Relaxed structures: Fm-3m Al(100) on Cmcm FeAl6(001)

21 cells of Al(100) on 7 of FeAl6(001), with [05-1] along [1-30]; the film is strained by +1.3% and −2.1% in the plane and +0.7% along its normal. The learned potential PET-MAD placed the film on the substrate, for up to three pairs of terminations. DFT then relaxed up to 6 Å on each side of the interface, with the rest of the substrate held and the rest of the film rigid, and the same atoms of each slab alone.

The interface (Al252Fe21), relaxed in r2SCAN+rVV10:
273
Lattice="-9.0632 4.8275 0 -6.9462 -14.4825 0 0 0 38.4" pbc="T T F"
Al -11.072 -11.941 7.498
Al -6.196 -11.941 7.498
Al -13.758 -10.032 7.497
Al -8.882 -10.032 7.497
Al -10.383 -7.114 7.498
Al -5.506 -7.114 7.498
Al -13.069 -5.204 7.497
Al -8.192 -5.204 7.497
Al -3.315 -5.204 7.497
Al -9.693 -2.287 7.498
Al -4.816 -2.287 7.498
Al -7.502 -0.377 7.497
Al -2.626 -0.377 7.497
Al -9.003 2.541 7.498
Fe -7.082 -14.326 7.752
Fe -11.268 -9.499 7.752
Fe -6.392 -9.499 7.752
Fe -10.579 -4.671 7.752
Fe -5.702 -4.671 7.752
Fe -9.889 0.156 7.752
Fe -5.012 0.156 7.752
Al -8.496 -12.692 8.607
Al -12.682 -7.865 8.607
Al -7.806 -7.865 8.607
Al -11.992 -3.037 8.607
Al -7.116 -3.037 8.607
Al -2.239 -3.037 8.607
Al -6.426 1.79 8.607
Al -12.143 -10.448 9.742
Al -7.267 -10.448 9.742
Al -15.083 -8.768 9.742
Al -10.207 -8.768 9.742
Al -5.33 -8.768 9.742
Al -11.453 -5.621 9.742
Al -6.577 -5.621 9.742
Al -9.517 -3.941 9.742
Al -4.64 -3.941 9.742
Al -10.764 -0.793 9.742
Al -5.887 -0.793 9.742
Al -1.01 -0.793 9.742
Al -8.827 0.887 9.742
Al -3.951 0.887 9.742
Al -9.667 -11.347 10.517
Al -13.853 -6.519 10.517
Al -8.977 -6.519 10.517
Al -4.1 -6.519 10.517
Al -8.287 -1.692 10.517
Al -3.41 -1.692 10.517
Al -7.597 3.136 10.517
Al -7.162 -12.189 11.877
Fe -10.975 -9.838 11.912
Fe -6.098 -9.838 11.912
Al -13.376 -9.116 11.878
Al -8.5 -9.116 11.878
Al -11.348 -7.362 11.877
Al -6.472 -7.362 11.877
Fe -10.285 -5.011 11.912
Fe -5.409 -5.011 11.912
Al -12.687 -4.289 11.878
Al -7.81 -4.289 11.878
Al -2.933 -4.289 11.878
Al -10.658 -2.534 11.877
Al -5.782 -2.534 11.877
Fe -9.595 -0.183 11.912
Fe -4.719 -0.183 11.912
Al -7.12 0.539 11.878
Al -2.244 0.539 11.878
Al -9.969 2.293 11.877
Al -5.092 2.293 11.877
Fe -8.905 4.644 11.912
Al -9.656 -11.358 13.182
Al -13.843 -6.53 13.182
Al -8.966 -6.53 13.182
Al -4.09 -6.53 13.182
Al -8.276 -1.703 13.182
Al -3.4 -1.703 13.182
Al -7.586 3.125 13.182
Al -7.189 -10.591 14.037
Al -15.066 -8.782 14.048
Al -10.172 -8.809 14.04
Al -6.542 -5.636 13.993
Al -4.607 -3.94 14.031
Al -8.785 0.842 14.045
Al -3.948 0.882 14.047
Al -12.103 -10.54 14.063
Al -5.15 -8.878 14.074
Al -11.485 -5.589 14.08
Al -9.546 -3.91 14.066
Al -10.719 -0.893 14.08
Al -0.97 -0.866 14.066
Al -5.868 -0.829 14.064
Al -7.615 -8.068 14.584
Al -8.46 -12.802 14.897
Al -12.627 -7.966 14.86
Al -7.085 -3.089 14.91
Al -2.175 -3.127 14.882
Al -6.415 1.728 14.993
Al -11.962 -3.01 15.226
Al -8.23 -5.35 16.029
Al -13.832 -10.165 16.124
Al -8.929 -10.213 16.101
Al -10.353 -7.076 16.127
Al -5.42 -7.067 16.066
Al -3.376 -5.264 16.148
Al -10.99 -11.964 16.24
Al -6.061 -11.902 16.188
Fe -11.346 -9.478 16.249
Fe -6.451 -9.458 16.167
Fe -5.757 -4.595 16.161
Al -4.707 -2.268 16.241
Al -7.541 -0.514 16.227
Al -2.699 -0.512 16.152
Fe -9.938 0.203 16.239
Fe -5.073 0.207 16.249
Al -8.872 2.495 16.193
Fe -7.146 -14.277 16.288
Fe -10.603 -4.646 16.314
Al -13.055 -5.252 16.368
Al -9.541 -2.314 16.351
Al -7.989 -7.864 17.1
Al -12.742 -7.861 17.45
Al -8.472 -12.63 17.499
Al -7.071 -3.139 17.538
Al -2.106 -3.028 17.504
Al -6.29 1.669 17.699
Al -6.659 -5.73 18.234
Al -11.379 -3.311 18.151
Al -5.653 -8.49 18.303
Al -12.493 -10.295 18.421
Al -4.623 -3.943 18.39
Al -10.941 -0.655 18.384
Al -1.287 -0.603 18.421
Al -7.538 -10.33 18.515
Al -15.085 -8.552 18.481
Al -10.329 -8.464 18.47
Al -11.386 -5.908 18.546
Al -9.085 -4.697 18.533
Al -6.012 -0.913 18.496
Al -8.681 0.701 18.532
Al -3.819 0.795 18.473
Al -4.202 -6.504 18.708
Al -7.989 3.292 18.656
Al -10.068 -11.062 18.767
Al -14.014 -6.075 18.886
Al -8.795 -2.047 19.081
Al -3.478 -1.748 19.166
Al -8.036 -7.616 19.546
Al -12.795 -3.896 20.538
Al -1.484 -3.025 20.588
Al -4.997 2.34 20.584
Al -7.127 -3.46 20.684
Al -6.327 -11.894 20.89
Al -15.059 -9.749 20.904
Al -12.164 -9.389 20.885
Al -9.394 -9.354 20.927
Al -6.434 -9.164 20.888
Al -9.832 -6.379 20.867
Al -10.063 -3.667 20.863
Al -7.442 -0.685 20.894
Al -4.754 -0.36 20.927
Al -9.062 -12.063 20.991
Al -12.54 -6.699 20.998
Al -6.654 -6.096 21.014
Al -10.273 -0.885 20.989
Al -1.894 -0.265 20.98
Al -7.754 1.995 20.961
Al -4.377 -3.277 21.063
Al -3.94 -5.969 21.176
Al -8.1 -7.719 22.814
Al -8.417 -4.947 22.828
Al -7.514 -13.277 22.948
Al -13.451 -10.948 22.883
Al -10.679 -10.754 22.875
Al -7.824 -10.509 22.928
Al -4.987 -10.286 22.916
Al -13.772 -8.213 22.914
Al -10.911 -7.96 22.897
Al -5.264 -7.562 22.918
Al -11.275 -5.167 22.884
Al -11.53 -2.454 22.939
Al -8.698 -2.236 22.883
Al -5.942 -1.976 22.903
Al -3.096 -1.742 22.927
Al -9.006 0.538 22.918
Al -6.197 0.812 22.919
Al -3.414 1.018 22.926
Al -9.362 3.255 22.866
Al -5.592 -4.715 23.02
Al -2.705 -4.431 22.951
Al -9.077 -11.98 24.913
Al -6.241 -11.759 24.913
Al -15.01 -9.705 24.894
Al -12.192 -9.456 24.89
Al -9.365 -9.231 24.875
Al -6.57 -8.997 24.896
Al -12.494 -6.7 24.907
Al -9.655 -6.47 24.869
Al -6.864 -6.256 24.899
Al -4.02 -6.013 24.91
Al -12.8 -3.951 24.909
Al -9.966 -3.717 24.884
Al -7.178 -3.472 24.908
Al -4.329 -3.233 24.936
Al -1.503 -2.993 24.92
Al -10.276 -0.955 24.899
Al -7.469 -0.715 24.899
Al -4.656 -0.49 24.904
Al -1.835 -0.255 24.91
Al -7.756 2.045 24.91
Al -4.949 2.281 24.907
Al -7.508 -13.249 26.91
Al -13.449 -10.95 26.91
Al -10.63 -10.72 26.91
Al -7.81 -10.491 26.91
Al -4.991 -10.261 26.91
Al -13.752 -8.192 26.91
Al -10.932 -7.962 26.91
Al -8.113 -7.732 26.91
Al -5.293 -7.502 26.91
Al -11.235 -5.203 26.91
Al -8.415 -4.973 26.91
Al -5.596 -4.744 26.91
Al -2.776 -4.514 26.91
Al -11.537 -2.445 26.91
Al -8.718 -2.215 26.91
Al -5.898 -1.985 26.91
Al -3.079 -1.755 26.91
Al -9.02 0.544 26.91
Al -6.201 0.774 26.91
Al -3.381 1.004 26.91
Al -9.322 3.302 26.91
Al -9.07 -11.985 28.931
Al -6.25 -11.755 28.931
Al -15.011 -9.686 28.931
Al -12.192 -9.457 28.931
Al -9.372 -9.227 28.931
Al -6.553 -8.997 28.931
Al -12.494 -6.698 28.931
Al -9.675 -6.468 28.931
Al -6.855 -6.238 28.931
Al -4.036 -6.008 28.931
Al -12.797 -3.939 28.931
Al -9.977 -3.71 28.931
Al -7.158 -3.48 28.931
Al -4.338 -3.25 28.931
Al -1.519 -3.02 28.931
Al -10.28 -0.951 28.931
Al -7.46 -0.721 28.931
Al -4.641 -0.491 28.931
Al -1.821 -0.261 28.931
Al -7.763 2.037 28.931
Al -4.943 2.267 28.931
Al -7.509 -13.251 30.968
Al -13.45 -10.952 30.968
Al -10.631 -10.722 30.968
Al -7.811 -10.492 30.968
Al -4.992 -10.262 30.968
Al -13.753 -8.193 30.968
Al -10.933 -7.963 30.968
Al -8.114 -7.734 30.968
Al -5.294 -7.504 30.968
Al -11.236 -5.205 30.968
Al -8.416 -4.975 30.968
Al -5.597 -4.745 30.968
Al -2.777 -4.515 30.968
Al -11.538 -2.446 30.968
Al -8.719 -2.216 30.968
Al -5.899 -1.987 30.968
Al -3.08 -1.757 30.968
Al -9.021 0.542 30.968
Al -6.202 0.772 30.968
Al -3.382 1.002 30.968
Al -9.323 3.301 30.968
